Relaxed surfaces of MoTe2As2 (R3m)

Miller indices refer to the conventional cell with roughly a = 3.6 Å, c = 34.8 Å. A slab's termination, or an adsorbate's site, needn't be the most stable one. Unless it was free, the lattice is the bulk crystal's, which may come from another functional.

A (0001) slab (2 As, 1 Mo and 2 Te atoms), relaxed in r2SCAN+rVV10 with the first atom held:
5
Lattice="3.5597 0 0 -1.7798 3.0828 0 0 0 22.8824" pbc="T T F"
Te 0 0 12.016
As 0 0 7.274
As 0 2.055 8.647
Mo 0 2.055 13.805
Te 0 0 15.591

A (10-17) slab (24 As, 12 Mo and 24 Te atoms), relaxed in r2SCAN+rVV10 with the first 28 atoms held:
60
Lattice="7.1194 0 0 -1.7798 13.6768 0 0 0 30.3118" pbc="T T F"
As 0 13.169 12.382
As 3.56 13.169 12.382
As 0 1.201 12.534
As 3.56 1.201 12.534
Te 0 5.133 12.519
Te 3.56 5.133 12.519
Mo 1.78 7.195 12.452
Mo 5.34 7.195 12.452
Te 1.78 9.797 13.26
Te 5.34 9.797 13.26
As 0 1.114 15.004
As 3.56 1.114 15.004
Te 1.78 6.754 15.141
Te 5.34 6.754 15.141
Mo 0 8.817 15.074
Mo 3.56 8.817 15.074
As 1.78 2.823 15.156
As 5.34 2.823 15.156
Te 0 11.418 15.882
Te 3.56 11.418 15.882
As 1.78 2.735 17.626
As 5.34 2.735 17.626
Mo 1.78 10.438 17.696
Mo 5.34 10.438 17.696
As 0 4.444 17.778
As 3.56 4.444 17.778
Te 0 8.376 17.763
Te 3.56 8.376 17.763
As 1.781 9.808 7.89
Te 5.342 6.744 8.071
Te 1.78 7.078 8.137
Te 1.778 3.895 9.34
Te 5.339 3.815 9.548
As 5.338 11.209 9.491
Mo 0.007 5.822 9.904
Mo 3.553 5.816 9.905
As 0.019 12.728 9.899
As 3.54 12.731 9.899
As 1.78 10.973 10.035
Te -0.036 8.344 10.741
Te 3.597 8.341 10.738
Te 5.325 13.137 18.31
Te 1.815 13.061 18.773
Mo 3.924 11.837 20.14
As 3.5 4.313 20.236
Mo -0.314 11.946 20.196
As -0.037 4.363 20.314
Te 5.404 9.655 20.344
As 5.232 6.031 20.434
As 1.787 6.065 20.415
Te 1.741 10.1 20.439
Te 1.486 0.826 21.278
Mo 1.855 12.787 21.678
Mo 4.711 12.946 22.054
Te 4.951 1.404 22.177
As 3.491 8.245 22.436
As 2.263 6.186 22.87
As 4.74 6.185 22.893
Te -0.235 11.517 22.971
Te 3.256 11.332 23.593

A (01-12) slab (12 As, 6 Mo and 12 Te atoms), relaxed in r2SCAN+rVV10 with the first 12 atoms held:
30
Lattice="3.5597 0 0 0 11.8126 0 0 0 31.9042" pbc="T T F"
Mo 0 10.744 12.471
As 0 3.971 13.362
Te 0 8.625 14.184
As 1.78 5.145 14.612
Te 0 0.335 14.806
Mo 1.78 10.208 15.507
As 1.78 3.435 16.397
Te 1.78 8.089 17.219
As 0 4.609 17.648
Te 1.78 11.611 17.842
Mo 0 9.672 18.543
As 0 2.899 19.433
As 0 3.762 7.31
Te 0 1.017 8.105
Te 0 9.642 8.114
As 1.78 5.163 8.205
Mo 1.78 11.178 9.427
As 1.78 4.183 10.442
Te 1.78 9.123 11.189
As 0 5.561 11.465
Te 1.78 0.847 11.688
Te 0 7.425 20.289
As 1.78 3.982 20.748
Te 0 11.278 20.78
Mo 1.78 9.27 21.251
As 1.78 2.339 22.593
Mo 0 8.034 22.96
Te 1.78 6.004 23.581
As 0 3.342 23.908
Te 1.78 9.843 23.905
